Relaxed surfaces of FeCo (Pm-3m)

Miller indices refer to the conventional cell with roughly a = 2.8 Å. A slab's termination, or an adsorbate's site, needn't be the most stable one. Unless it was free, the lattice is the bulk crystal's, which may come from another functional.

A (110) slab with Cl added as an adsorbate (ClCo20Fe20, net moment 91.5 μB), relaxed in RPBE with the first 24 atoms held:
41
Lattice="5.7479 4.0644 0 -5.7479 4.0644 0 0 0 22.2688" pbc="T T F"
Fe 0 0 5.802
Fe -2.874 4.064 5.802
Fe 0 4.064 5.802
Fe 2.874 4.064 5.802
Co -1.437 2.032 5.935
Co 1.437 2.032 5.935
Co -1.437 6.097 5.935
Co 1.437 6.097 5.935
Fe -2.874 2.032 7.844
Fe 0 2.032 7.844
Fe 2.874 2.032 7.844
Fe 0 6.097 7.844
Co -4.311 4.064 7.852
Co -1.437 4.064 7.852
Co 1.437 4.064 7.852
Co 4.311 4.064 7.852
Fe 0 0 9.884
Co -1.437 2.032 9.884
Co 1.437 2.032 9.884
Fe -2.874 4.064 9.884
Fe 0 4.064 9.884
Fe 2.874 4.064 9.884
Co -1.437 6.097 9.884
Co 1.437 6.097 9.884
Fe -2.876 2.036 11.915
Fe 0.008 2.027 11.927
Fe 2.866 2.027 11.927
Co -4.311 4.067 11.937
Co -1.447 4.062 11.915
Co 1.437 4.056 11.917
Co 4.32 4.062 11.915
Fe 0.002 6.1 11.915
Co -1.457 2.036 13.808
Co -1.417 6.1 13.808
Co 1.437 6.05 13.817
Co 1.437 2.082 13.876
Fe -2.805 4.06 14.014
Fe -0.011 4.061 13.951
Fe 2.884 4.061 13.951
Fe 5.679 4.06 14.014
Cl -4.311 4.661 15.802

A (110) slab with Cl added as an adsorbate (ClCo20Fe20, net moment 91.7 μB), relaxed in RPBE with the first 24 atoms held:
41
Lattice="5.7479 4.0644 0 -5.7479 4.0644 0 0 0 22.2688" pbc="T T F"
Fe 0 0 5.802
Fe -2.874 4.064 5.802
Fe 0 4.064 5.802
Fe 2.874 4.064 5.802
Co -1.437 2.032 5.935
Co 1.437 2.032 5.935
Co -1.437 6.097 5.935
Co 1.437 6.097 5.935
Fe -2.874 2.032 7.844
Fe 0 2.032 7.844
Fe 2.874 2.032 7.844
Fe 0 6.097 7.844
Co -4.311 4.064 7.852
Co -1.437 4.064 7.852
Co 1.437 4.064 7.852
Co 4.311 4.064 7.852
Fe 0 0 9.884
Co -1.437 2.032 9.884
Co 1.437 2.032 9.884
Fe -2.874 4.064 9.884
Fe 0 4.064 9.884
Fe 2.874 4.064 9.884
Co -1.437 6.097 9.884
Co 1.437 6.097 9.884
Fe -2.881 2.037 11.923
Fe 0.007 2.027 11.923
Fe 2.867 2.027 11.923
Co -4.311 4.064 11.935
Co -1.443 4.064 11.913
Co 1.437 4.064 11.918
Co 4.317 4.064 11.913
Fe 0.007 6.101 11.923
Co -1.437 2.032 13.81
Co -1.437 6.097 13.81
Co 1.437 2.07 13.861
Fe 0.002 4.064 13.949
Fe 2.872 4.064 13.949
Co 1.437 6.059 13.861
Fe -2.774 4.064 13.998
Fe 5.648 4.064 13.998
Cl -4.311 4.064 15.817

A (110) slab with Cl added as an adsorbate (ClCo20Fe20, net moment 91.7 μB), relaxed in RPBE with the first 24 atoms held:
41
Lattice="5.7479 4.0644 0 -5.7479 4.0644 0 0 0 22.2688" pbc="T T F"
Fe 0 0 5.802
Fe -2.874 4.064 5.802
Fe 0 4.064 5.802
Fe 2.874 4.064 5.802
Co -1.437 2.032 5.935
Co 1.437 2.032 5.935
Co -1.437 6.097 5.935
Co 1.437 6.097 5.935
Fe -2.874 2.032 7.844
Fe 0 2.032 7.844
Fe 2.874 2.032 7.844
Fe 0 6.097 7.844
Co -4.311 4.064 7.852
Co -1.437 4.064 7.852
Co 1.437 4.064 7.852
Co 4.311 4.064 7.852
Fe 0 0 9.884
Co -1.437 2.032 9.884
Co 1.437 2.032 9.884
Fe -2.874 4.064 9.884
Fe 0 4.064 9.884
Fe 2.874 4.064 9.884
Co -1.437 6.097 9.884
Co 1.437 6.097 9.884
Fe -2.874 2.038 11.923
Fe -0.003 2.033 11.918
Co -4.305 4.074 11.928
Co -1.443 4.074 11.928
Co 1.44 4.052 11.922
Co 4.308 4.052 11.922
Fe -2.874 6.093 11.914
Fe 0.003 6.097 11.918
Co -1.434 2.032 13.823
Co 1.434 6.096 13.823
Co 1.433 2.045 13.858
Fe 0.016 4.054 13.942
Fe 5.731 4.054 13.942
Co -1.433 6.109 13.858
Fe -2.874 4.014 14.019
Fe 2.874 4.113 13.975
Cl -2.874 5.692 15.753
